Relaxed structures from a DFT study of an adatom of H on free-standing monolayer WS2 (2H) under 4% biaxial tension

They can include metastable forms and reference structures, such as a clean host or a free molecule. Learned potentials proposed many of the starting structures, and made any amorphous part.

A slab (HS72W36, net moment 1 μB), relaxed in HSE06:
109
Lattice="19.7116 0 0 -9.8558 17.0708 0 0 0 19" pbc="T T F"
S 0.04 1.918 7.971
S 3.299 1.901 7.984
S 6.576 1.898 7.982
S 9.854 1.896 7.984
S 13.131 1.899 7.986
S 16.394 1.918 7.979
S 4.934 4.745 7.983
S 8.216 4.743 7.984
S 11.496 4.744 7.987
S -1.64 4.751 7.983
S 1.651 4.756 7.984
S 14.777 4.75 7.986
S -3.286 7.589 7.989
S 0.001 7.59 7.986
S 3.288 7.591 7.985
S 6.572 7.587 7.983
S 9.856 7.585 7.984
S 13.141 7.59 7.985
S -4.927 10.432 7.985
S -1.642 10.433 7.986
S 1.641 10.433 7.986
S 4.926 10.428 7.985
S 8.214 10.426 7.983
S 11.501 10.427 7.983
S -6.569 13.276 7.984
S -3.285 13.277 7.984
S 0 13.277 7.986
S 3.284 13.275 7.985
S 6.564 13.263 7.983
S 9.86 13.263 7.984
S -8.211 16.12 7.978
S -4.927 16.122 7.984
S -1.642 16.122 7.984
S 1.641 16.122 7.988
S 4.923 16.117 7.984
S 8.217 16.077 7.97
W 3.285 -0.001 9.498
W 6.572 0.002 9.499
W 9.853 0 9.501
W 13.14 0.001 9.502
H 18.069 0.953 9.506
W 4.939 2.848 9.499
W 8.215 2.846 9.5
W 11.492 2.845 9.502
W -1.631 2.871 9.502
W 1.666 2.862 9.499
W 14.76 2.859 9.503
W -3.286 5.691 9.503
W 0.003 5.696 9.502
W 3.293 5.696 9.5
W 6.574 5.691 9.5
W 9.855 5.691 9.501
W 13.138 5.697 9.503
W -4.93 8.538 9.502
W -1.641 8.537 9.502
W 1.644 8.537 9.501
W 4.93 8.534 9.5
W 8.214 8.532 9.5
W 11.499 8.534 9.501
W -6.571 11.379 9.499
W -3.286 11.381 9.501
W 0 11.381 9.501
W 3.284 11.379 9.501
W 6.57 11.372 9.5
W 9.859 11.37 9.499
W -8.212 14.226 9.498
W -4.926 14.225 9.499
W -1.643 14.226 9.5
W 1.642 14.224 9.501
W 4.926 14.22 9.501
W 8.211 14.198 9.499
W 6.557 17.049 9.501
W -9.839 17.061 9.499
S 0.042 1.917 11.03
S 3.3 1.9 11.013
S 6.575 1.897 11.016
S 9.852 1.895 11.017
S 13.13 1.898 11.019
S 16.395 1.917 11.025
S 4.934 4.744 11.015
S 8.215 4.742 11.016
S 11.495 4.744 11.017
S -1.639 4.75 11.021
S 1.653 4.755 11.016
S 14.777 4.751 11.019
S -3.286 7.589 11.016
S 0.002 7.59 11.018
S 3.289 7.59 11.016
S 6.572 7.586 11.016
S 9.856 7.586 11.017
S 13.14 7.591 11.018
S -4.928 10.434 11.016
S -1.643 10.434 11.017
S 1.642 10.433 11.017
S 4.927 10.428 11.016
S 8.215 10.426 11.016
S 11.5 10.429 11.016
S -6.57 13.277 11.013
S -3.286 13.278 11.016
S -0.001 13.277 11.017
S 3.284 13.275 11.017
S 6.565 13.263 11.016
S 9.861 13.264 11.013
S -8.21 16.12 11.018
S -4.927 16.122 11.012
S -1.644 16.122 11.016
S 1.641 16.122 11.015
S 4.924 16.116 11.019
S 8.218 16.076 11.029

A slab (HS72W36, net moment 1 μB), relaxed in HSE06:
109
Lattice="19.7116 0 0 -9.8558 17.0708 0 0 0 19" pbc="T T F"
S -0.003 1.947 7.394
S 3.293 1.901 7.412
S 6.576 1.896 7.421
S 9.857 1.896 7.432
S 13.14 1.896 7.447
S -1.654 4.739 7.442
S 4.93 4.747 7.421
S 8.215 4.743 7.431
S 11.497 4.741 7.44
S 14.779 4.736 7.449
S 1.642 4.758 7.417
S -3.293 7.584 7.44
S -0.008 7.587 7.431
S 3.282 7.59 7.426
S 6.571 7.588 7.432
S 9.854 7.586 7.44
S 13.137 7.584 7.444
S -4.934 10.427 7.44
S -1.65 10.428 7.434
S 1.636 10.43 7.431
S 4.923 10.429 7.435
S 8.212 10.431 7.447
S 11.491 10.431 7.449
S -6.579 13.268 7.442
S -3.289 13.27 7.431
S -0.005 13.272 7.431
S 3.281 13.274 7.438
S -8.171 16.095 7.394
S -4.914 16.113 7.417
S -1.642 16.117 7.426
S 1.637 16.119 7.435
S 16.414 1.88 7.468
S 6.57 13.274 7.46
S 9.835 13.275 7.468
S 4.925 16.123 7.46
S 8.205 16.118 7.527
W 0.084 0.048 8.861
W 4.931 2.847 8.933
W 8.211 2.844 8.945
W 1.648 2.861 8.926
W -0.001 5.692 8.947
W 3.284 5.693 8.94
W 6.569 5.689 8.945
W 1.637 8.533 8.947
W 4.922 8.53 8.948
W -0.006 11.377 8.949
W -4.927 14.224 8.947
W -1.647 14.222 8.947
W -6.554 17.067 8.926
W -3.284 17.069 8.94
W -0.007 17.068 8.948
W 11.492 2.844 8.958
W 14.777 2.844 8.973
W 18.064 2.844 8.962
W 9.853 5.688 8.955
W 13.136 5.688 8.962
W 16.422 5.691 8.961
W -1.647 8.533 8.953
W 8.209 8.53 8.958
W 11.494 8.532 8.962
W 14.78 8.533 8.96
W -3.289 11.377 8.953
W 3.276 11.374 8.952
W 6.559 11.365 8.963
W 9.852 11.375 8.973
W 13.14 11.376 8.961
W 1.633 14.221 8.952
W 4.912 14.216 8.967
W 8.191 14.193 9.013
W 11.495 14.221 8.962
W 3.266 17.068 8.963
W 6.531 17.068 9.013
S 0.019 1.89 10.441
S 3.288 1.898 10.442
S -8.21 16.142 10.442
S 6.566 1.896 10.457
S 9.846 1.893 10.468
S 13.125 1.896 10.482
S 16.421 1.916 10.498
S -1.639 4.744 10.472
S 1.646 4.742 10.457
S 4.925 4.738 10.457
S 8.206 4.738 10.466
S 11.491 4.74 10.476
S 14.778 4.747 10.482
S -3.286 7.588 10.476
S -0.002 7.585 10.467
S 3.28 7.582 10.463
S 6.563 7.58 10.468
S 9.85 7.581 10.476
S 13.138 7.585 10.478
S -4.928 10.43 10.476
S -1.646 10.43 10.469
S 1.634 10.426 10.467
S 4.912 10.417 10.472
S 8.205 10.418 10.482
S 11.5 10.425 10.482
S 6.535 13.237 10.493
S -6.566 13.279 10.472
S -3.288 13.277 10.467
S -0.009 13.273 10.467
S 3.266 13.266 10.474
S 9.87 13.263 10.498
S -4.925 16.125 10.457
S -1.65 16.12 10.463
S 1.622 16.116 10.472
S 4.875 16.111 10.493
S 8.048 16.027 10.657
H 7.182 15.527 11.606

A slab (HS72W36, charge -1, net moment 2 μB), relaxed in HSE06:
109
Lattice="19.7116 0 0 -9.8558 17.0708 0 0 0 19" pbc="T T F"
S 0.015 1.922 7.39
S 3.295 1.903 7.395
S 6.574 1.899 7.39
S 9.852 1.899 7.39
S 13.131 1.903 7.395
S 16.411 1.922 7.389
S -1.643 4.75 7.393
S 4.931 4.744 7.39
S 8.213 4.742 7.389
S 11.495 4.744 7.39
S 1.648 4.753 7.39
S 14.778 4.753 7.39
S -3.285 7.591 7.388
S -0.001 7.591 7.388
S 3.284 7.587 7.388
S 6.57 7.583 7.39
S 9.856 7.583 7.39
S 13.141 7.587 7.388
S -4.925 10.43 7.388
S -1.643 10.432 7.386
S 1.638 10.43 7.387
S 4.921 10.422 7.39
S 8.213 10.421 7.395
S 11.505 10.422 7.39
S -6.564 13.274 7.393
S -3.282 13.275 7.387
S -0.004 13.275 7.387
S 3.278 13.273 7.392
S 6.556 13.252 7.389
S 9.869 13.252 7.389
S -8.184 16.124 7.389
S -4.916 16.122 7.39
S -1.643 16.122 7.388
S 1.63 16.122 7.389
S 4.898 16.123 7.389
S 8.213 16.123 7.467
W 0.081 0.047 8.907
W 3.307 0.001 8.907
W 6.577 0.001 8.903
W 9.849 0.001 8.903
W 13.119 0.001 8.906
W 16.345 0.047 8.906
W 4.935 2.85 8.904
W 8.213 2.847 8.903
W 11.49 2.85 8.904
W -1.643 2.855 8.904
W 1.654 2.864 8.907
W 14.772 2.864 8.906
W -3.288 5.699 8.902
W 0.002 5.7 8.902
W 3.289 5.696 8.903
W 6.572 5.689 8.903
W 9.854 5.689 8.903
W 13.137 5.696 8.903
W -4.927 8.536 8.902
W -1.643 8.539 8.901
W 1.641 8.536 8.902
W 4.925 8.529 8.903
W 8.213 8.527 8.904
W 11.501 8.529 8.903
W -6.564 11.374 8.902
W -3.283 11.379 8.901
W -0.003 11.379 8.901
W 3.278 11.374 8.902
W 6.56 11.362 8.906
W 9.866 11.362 8.907
W 8.212 14.132 8.907
W -8.205 14.221 8.904
W -4.919 14.223 8.902
W -1.643 14.225 8.901
W 1.633 14.223 8.902
W 4.919 14.221 8.904
S 8.212 16.122 10.262
S 0.015 1.931 10.422
S 3.298 1.904 10.417
S 6.575 1.898 10.417
S 9.851 1.898 10.417
S 13.128 1.904 10.417
S 16.411 1.93 10.421
S 4.931 4.745 10.417
S 8.213 4.742 10.417
S 11.495 4.745 10.417
S -1.643 4.753 10.413
S 1.648 4.758 10.418
S 14.778 4.757 10.417
S -3.285 7.592 10.415
S -0.001 7.593 10.415
S 3.283 7.588 10.417
S 6.569 7.583 10.417
S 9.857 7.583 10.417
S 13.142 7.588 10.417
S -4.923 10.43 10.415
S -1.643 10.432 10.415
S 1.637 10.43 10.415
S 4.917 10.42 10.417
S 8.213 10.418 10.417
S 11.509 10.42 10.417
S 6.548 13.248 10.421
S 9.877 13.248 10.421
S -6.562 13.272 10.413
S -3.281 13.274 10.415
S -0.005 13.274 10.415
S 3.276 13.272 10.412
S -8.176 16.119 10.422
S -4.912 16.12 10.417
S -1.643 16.121 10.416
S 1.626 16.12 10.417
S 4.891 16.118 10.421
H 8.209 16.12 11.614

A slab (HS72W36, charge +1), relaxed in rev-vdW-DF2:
109
Lattice="19.801 0 0 -9.9005 17.1482 0 0 0 19" pbc="T T F"
S 0.014 1.919 7.345
S 3.308 1.91 7.348
S 6.603 1.908 7.341
S 9.898 1.908 7.342
S 13.193 1.91 7.348
S 16.487 1.919 7.345
S -1.65 4.762 7.347
S 1.656 4.768 7.343
S 4.954 4.764 7.341
S 8.25 4.763 7.341
S 11.547 4.764 7.341
S 14.845 4.768 7.343
S -3.301 7.621 7.341
S 0.001 7.621 7.341
S 3.301 7.621 7.341
S 6.601 7.618 7.341
S 9.899 7.618 7.341
S 13.199 7.621 7.341
S -4.951 10.479 7.341
S -1.65 10.48 7.341
S 1.651 10.479 7.341
S 4.949 10.472 7.343
S 8.251 10.471 7.348
S 11.552 10.472 7.343
S -6.601 13.338 7.347
S -3.3 13.338 7.341
S 0 13.338 7.341
S 3.301 13.338 7.347
S 6.596 13.319 7.345
S 9.905 13.319 7.345
S -8.232 16.201 7.345
S -4.943 16.198 7.343
S -1.65 16.197 7.341
S 1.643 16.198 7.343
S 4.932 16.201 7.345
S 8.251 16.196 7.414
W 0.065 0.037 8.889
W 3.316 0.002 8.883
W 6.604 0.004 8.877
W 9.897 0.003 8.877
W 13.185 0.002 8.883
W 16.436 0.037 8.889
W -1.65 2.857 8.881
W 1.66 2.871 8.883
W 4.958 2.862 8.878
W 8.25 2.86 8.877
W 11.543 2.862 8.878
W 14.841 2.871 8.883
W 0.004 5.719 8.877
W 3.305 5.718 8.877
W 6.602 5.715 8.877
W 9.899 5.715 8.876
W 13.196 5.718 8.877
W 16.497 5.719 8.877
W -4.951 8.574 8.875
W -1.65 8.574 8.874
W 1.651 8.574 8.875
W 4.951 8.569 8.877
W 8.25 8.565 8.878
W 11.55 8.569 8.876
W -3.301 11.432 8.874
W 0 11.432 8.874
W 3.3 11.428 8.877
W 6.594 11.418 8.883
W 9.907 11.418 8.883
W 13.201 11.428 8.877
W 8.251 14.216 8.889
W -8.251 14.291 8.881
W -4.946 14.292 8.877
W -1.65 14.291 8.875
W 1.646 14.292 8.877
W 4.951 14.291 8.881
S 8.251 16.196 10.287
S 0.016 1.933 10.422
S 3.313 1.913 10.415
S 6.605 1.908 10.412
S 9.896 1.908 10.412
S 13.188 1.913 10.415
S 16.485 1.933 10.422
S -1.65 4.768 10.409
S 1.657 4.775 10.414
S 4.954 4.766 10.412
S 8.25 4.763 10.411
S 11.546 4.766 10.412
S 14.844 4.775 10.414
S -3.3 7.623 10.41
S 0 7.623 10.41
S 3.3 7.621 10.41
S 6.6 7.616 10.412
S 9.901 7.616 10.412
S 13.2 7.621 10.41
S -4.949 10.478 10.41
S -1.65 10.479 10.408
S 1.648 10.478 10.41
S 4.943 10.468 10.414
S 8.25 10.465 10.414
S 11.558 10.468 10.414
S -6.596 13.335 10.409
S -3.298 13.337 10.41
S -0.002 13.337 10.41
S 3.296 13.335 10.409
S 6.584 13.31 10.422
S 9.917 13.31 10.422
S -8.218 16.195 10.422
S -4.937 16.195 10.414
S -1.65 16.196 10.41
S 1.637 16.195 10.414
S 4.918 16.195 10.422
H 8.253 16.197 11.659

A slab (HS72W36, net moment 1 μB), relaxed in rev-vdW-DF2:
109
Lattice="19.801 0 0 -9.9005 17.1482 0 0 0 19" pbc="T T F"
S 0.014 1.924 7.355
S 3.309 1.911 7.359
S 6.603 1.908 7.353
S 9.897 1.908 7.353
S 13.191 1.911 7.359
S 16.486 1.924 7.355
S -1.65 4.766 7.358
S 1.656 4.771 7.354
S 4.954 4.765 7.353
S 8.25 4.764 7.353
S 11.546 4.765 7.353
S 14.845 4.771 7.355
S -3.301 7.623 7.352
S 0 7.623 7.352
S 3.301 7.622 7.353
S 6.601 7.618 7.354
S 9.899 7.618 7.354
S 13.199 7.621 7.353
S -4.95 10.479 7.352
S -1.65 10.48 7.352
S 1.649 10.479 7.352
S 4.947 10.471 7.355
S 8.25 10.47 7.36
S 11.553 10.471 7.355
S -6.599 13.336 7.358
S -3.299 13.337 7.352
S -0.002 13.337 7.352
S 3.298 13.336 7.359
S 6.592 13.316 7.356
S 9.908 13.316 7.356
S -8.228 16.199 7.355
S -4.942 16.197 7.354
S -1.65 16.197 7.352
S 1.641 16.197 7.354
S 4.927 16.199 7.356
S 8.25 16.196 7.428
W 0.072 0.042 8.894
W 3.318 0.002 8.89
W 6.605 0.003 8.885
W 9.895 0.003 8.885
W 13.182 0.002 8.891
W 16.428 0.042 8.895
W -1.65 2.862 8.889
W 1.661 2.873 8.89
W 4.958 2.863 8.887
W 8.25 2.86 8.885
W 11.542 2.863 8.887
W 14.84 2.873 8.891
W -3.304 5.721 8.886
W 0.003 5.721 8.885
W 3.305 5.719 8.885
W 6.602 5.716 8.886
W 9.899 5.716 8.886
W 13.195 5.719 8.886
W -4.951 8.574 8.884
W -1.65 8.575 8.883
W 1.65 8.574 8.884
W 4.95 8.569 8.886
W 8.25 8.565 8.888
W 11.55 8.569 8.886
W -6.598 11.427 8.886
W -3.3 11.432 8.883
W -0.001 11.432 8.883
W 3.297 11.427 8.886
W 6.593 11.416 8.892
W 9.908 11.416 8.892
W 8.25 14.207 8.895
W -8.248 14.289 8.889
W -4.945 14.291 8.885
W -1.65 14.291 8.884
W 1.644 14.291 8.886
W 4.947 14.289 8.89
S 8.251 16.197 10.277
S 0.015 1.936 10.426
S 3.313 1.913 10.42
S 6.605 1.908 10.418
S 9.895 1.908 10.418
S 13.187 1.913 10.42
S 16.485 1.936 10.426
S -1.65 4.771 10.415
S 1.656 4.776 10.419
S 4.954 4.767 10.418
S 8.25 4.764 10.418
S 11.546 4.767 10.419
S 14.844 4.777 10.419
S -3.3 7.625 10.416
S 0 7.625 10.416
S 3.299 7.622 10.417
S 6.599 7.617 10.419
S 9.901 7.617 10.419
S 13.201 7.622 10.417
S -4.948 10.478 10.416
S -1.65 10.48 10.415
S 1.647 10.478 10.416
S 4.942 10.468 10.42
S 8.25 10.465 10.421
S 11.559 10.468 10.42
S -6.595 13.335 10.415
S -3.298 13.336 10.416
S -0.003 13.336 10.416
S 3.294 13.334 10.415
S 6.582 13.31 10.427
S 9.918 13.31 10.427
S -8.217 16.195 10.426
S -4.936 16.195 10.419
S -1.651 16.195 10.417
S 1.635 16.195 10.419
S 4.916 16.195 10.427
H 8.249 16.199 11.648

A slab (HS72W36, charge -1), relaxed in rev-vdW-DF2:
109
Lattice="19.801 0 0 -9.9005 17.1482 0 0 0 19" pbc="T T F"
S 3.304 1.908 7.812
S 6.603 1.905 7.787
S 9.901 1.909 7.776
S 13.199 1.905 7.788
S 16.497 1.908 7.813
S -1.652 4.773 7.8
S 1.653 4.773 7.799
S 4.951 4.766 7.787
S 8.252 4.765 7.776
S 11.55 4.764 7.776
S 14.851 4.766 7.789
S -3.301 7.628 7.774
S 0 7.628 7.781
S 3.301 7.628 7.773
S 6.603 7.621 7.776
S 9.901 7.621 7.776
S 13.198 7.621 7.777
S -4.946 10.477 7.775
S -1.648 10.481 7.771
S 1.648 10.481 7.77
S 4.946 10.477 7.774
S 8.249 10.478 7.788
S 11.553 10.478 7.789
S -6.594 13.332 7.8
S -3.295 13.335 7.781
S 0 13.336 7.77
S 3.295 13.335 7.781
S 6.594 13.332 7.801
S 9.9 13.333 7.813
S -4.942 16.194 7.8
S -1.645 16.194 7.774
S 1.645 16.194 7.774
S 4.942 16.194 7.801
S 0 1.884 7.915
S -8.27 16.206 7.915
S 8.269 16.206 7.916
W 9.9 -0.001 9.305
W 4.959 2.863 9.324
W 8.255 2.862 9.309
W 11.546 2.862 9.309
W 14.842 2.863 9.325
W -3.305 5.738 9.317
W 0 5.737 9.323
W 3.306 5.738 9.315
W 6.606 5.719 9.309
W 9.901 5.716 9.307
W 13.195 5.719 9.31
W -4.949 8.575 9.306
W -1.652 8.583 9.306
W 1.652 8.584 9.305
W 4.949 8.575 9.305
W 8.251 8.569 9.309
W 11.55 8.569 9.31
W -6.584 11.417 9.317
W -3.294 11.427 9.306
W 0 11.433 9.303
W 3.293 11.427 9.306
W 6.584 11.417 9.316
W 9.901 11.423 9.325
W -4.933 14.281 9.323
W -1.642 14.288 9.305
W 1.641 14.288 9.306
W 4.933 14.281 9.324
W -3.279 17.143 9.315
W 3.279 17.143 9.316
W 3.362 0.017 9.358
W 16.439 0.017 9.359
W 1.696 2.905 9.357
W 18.105 2.905 9.358
W 8.233 14.228 9.359
W 11.567 14.228 9.359
W 0 0.001 9.536
S 6.618 1.907 10.844
S 9.9 1.906 10.837
S 13.183 1.907 10.845
S 4.96 4.779 10.843
S 8.254 4.766 10.839
S 11.547 4.766 10.84
S 14.841 4.779 10.845
S -3.302 7.639 10.842
S 0 7.645 10.841
S 3.302 7.639 10.841
S 6.6 7.622 10.837
S 9.9 7.618 10.84
S 13.201 7.622 10.838
S -4.937 10.47 10.842
S -1.646 10.482 10.837
S 1.646 10.482 10.837
S 4.937 10.47 10.842
S 8.242 10.464 10.845
S 11.559 10.464 10.845
S -3.28 13.327 10.841
S 0 13.333 10.837
S 3.28 13.326 10.841
S -1.635 16.19 10.841
S 1.634 16.19 10.842
S 3.333 1.925 10.881
S 16.468 1.925 10.883
S 0.001 2.079 10.897
S -1.665 4.818 10.864
S 1.666 4.818 10.863
S -6.561 13.298 10.864
S 6.561 13.298 10.864
S 9.901 13.3 10.883
S -8.101 16.11 10.897
S 8.101 16.11 10.898
S -4.896 16.183 10.863
S 4.896 16.183 10.864
H 0.001 0.002 11.23
